Relaxed surfaces of WTaB (Cmcm)

Miller indices refer to the conventional cell with roughly a = 3.2 Å, b = 15.3 Å, c = 3.1 Å. A slab's termination, or an adsorbate's site, needn't be the most stable one. Unless it was free, the lattice is the bulk crystal's, which may come from another functional.

A (111) slab (10 B, 10 Ta and 10 W atoms), relaxed in r2SCAN:
30
Lattice="4.4999 0 0 -1.1385 7.7239 0 0 0 24.7671" pbc="T T F"
B 3.968 0.173 7.567
Ta 3.959 2.528 7.736
W 1.693 0.818 7.772
Ta 1.71 4.25 7.993
B 1.744 6.63 8.126
W -0.52 5.987 8.392
B 0.601 7.511 9.747
W 3.984 0.525 9.875
Ta 1.736 2.236 10.012
Ta -0.508 3.882 10.228
W 1.75 5.6 10.515
B -0.509 6.332 10.635
B 2.883 7.167 11.939
W 1.762 0.166 12.041
Ta 4.025 1.89 12.265
Ta 1.776 3.541 12.502
W -0.461 5.264 12.726
B 1.78 5.987 12.828
B 0.672 6.822 14.132
W 2.913 7.555 14.252
Ta 1.809 1.548 14.539
Ta -0.435 3.194 14.755
W 1.817 4.905 14.892
B -0.438 5.643 15.02
W 0.683 7.168 16.375
B 2.919 6.524 16.641
Ta 4.091 1.18 16.775
Ta 1.842 2.902 17.031
W -0.392 4.612 16.996
B 1.833 5.257 17.2

A (101) slab (20 B, 20 Ta and 20 W atoms), relaxed in r2SCAN:
60
Lattice="4.4999 0 0 0 15.2831 0 0 0 25.0241" pbc="T T F"
Ta 0.597 2.96 7.403
Ta 2.847 4.681 7.403
B 0.589 0.616 7.557
B 2.839 7.026 7.557
W 2.862 1.286 7.679
W 0.612 6.356 7.679
B 3.924 8.208 8.269
B 1.674 14.717 8.269
Ta 3.953 10.583 8.496
Ta 1.703 12.342 8.496
W 1.693 8.791 8.641
W 3.943 14.134 8.641
Ta 2.827 2.997 9.712
Ta 0.577 4.644 9.712
B 2.818 0.545 9.775
W 0.573 1.294 9.804
W 2.823 6.347 9.804
B 0.568 7.096 9.775
Ta 1.665 10.627 10.737
Ta 3.915 12.298 10.737
B 1.673 8.137 10.817
W 3.917 8.881 10.791
W 1.668 14.043 10.791
B 3.923 14.787 10.817
B 0.536 0.52 11.989
W 2.795 1.25 11.996
Ta 0.535 2.986 12.002
Ta 2.785 4.655 12.002
W 0.545 6.392 11.996
B 2.786 7.122 11.989
B 3.882 8.161 13.035
W 1.624 8.891 13.028
Ta 3.884 10.628 13.023
Ta 1.634 12.297 13.023
W 3.874 14.033 13.028
B 1.632 14.763 13.035
B 2.746 0.496 14.207
W 0.501 1.24 14.234
W 2.751 6.402 14.234
B 0.496 7.146 14.207
Ta 2.753 2.985 14.287
Ta 0.503 4.657 14.287
B 1.601 8.187 15.249
W 3.845 8.936 15.22
W 1.595 13.989 15.22
B 3.851 14.738 15.249
Ta 1.592 10.639 15.312
Ta 3.842 12.286 15.312
W 2.726 1.149 16.383
W 0.476 6.492 16.383
Ta 0.465 2.941 16.528
Ta 2.715 4.7 16.528
B 0.495 0.566 16.755
B 2.745 7.076 16.755
W 1.556 8.927 17.345
W 3.806 13.997 17.345
B 3.83 8.258 17.467
B 1.58 14.667 17.467
Ta 3.822 10.602 17.621
Ta 1.572 12.323 17.621

A (131) slab (10 B, 10 Ta and 10 W atoms), relaxed in r2SCAN:
30
Lattice="4.4999 0 0 1.0843 8.3535 0 0 0 24.5124" pbc="T T F"
Ta 3.898 4.163 7.583
B 5.052 7.744 7.971
B 3.969 6.387 8.234
W 1.7 5.759 8.332
W 2.778 8.314 8.338
Ta 3.963 1.574 8.766
Ta 1.71 3.155 9.292
B 2.825 6.803 10.004
W 3.967 4.755 10.181
W 5.067 7.469 10.31
B 1.718 5.396 10.529
Ta 1.736 0.717 10.883
Ta 3.992 2.232 11.511
B 5.112 5.864 11.987
W 1.761 3.811 12.219
W 2.847 6.534 12.293
B 3.996 4.481 12.525
Ta 5.117 8.113 13.001
Ta 1.788 1.274 13.63
B 2.891 4.949 13.983
W 4.041 2.876 14.202
W 5.141 5.59 14.331
B 1.783 3.542 14.508
Ta 2.898 7.19 15.22
Ta 4.061 0.417 15.747
W 1.83 2.031 16.175
W 2.908 4.586 16.18
B 0.639 3.958 16.279
B 4.057 2.601 16.542
Ta 5.211 6.181 16.93

A (150) slab (10 B, 10 Ta and 10 W atoms), relaxed in r2SCAN:
30
Lattice="3.1627 0 0 0 11.065 0 0 0 24.4828" pbc="T T F"
B 0.791 6.107 7.597
Ta 2.372 1.347 7.705
W 0.791 3.766 7.833
B 2.372 5.407 7.849
Ta 0.791 10.065 7.834
W 2.372 7.73 8.175
B 0.791 8.458 9.69
W 0.791 6.116 9.933
Ta 0.791 1.365 10.018
Ta 2.372 3.715 9.956
W 2.372 10.118 10.217
B 2.372 7.731 10.443
B 0.791 10.775 11.865
W 0.791 8.425 12.053
Ta 2.372 6.058 12.221
Ta 0.791 3.713 12.262
W 2.372 1.346 12.43
B 2.372 10.061 12.618
B 0.791 2.04 14.039
W 0.791 10.718 14.265
W 2.372 3.655 14.549
Ta 0.791 6.056 14.527
Ta 2.372 8.406 14.465
B 2.372 1.313 14.792
W 0.791 2.041 16.308
B 0.791 4.364 16.634
W 2.372 6.005 16.649
Ta 2.372 10.771 16.649
Ta 0.791 8.424 16.778
B 2.372 3.664 16.886
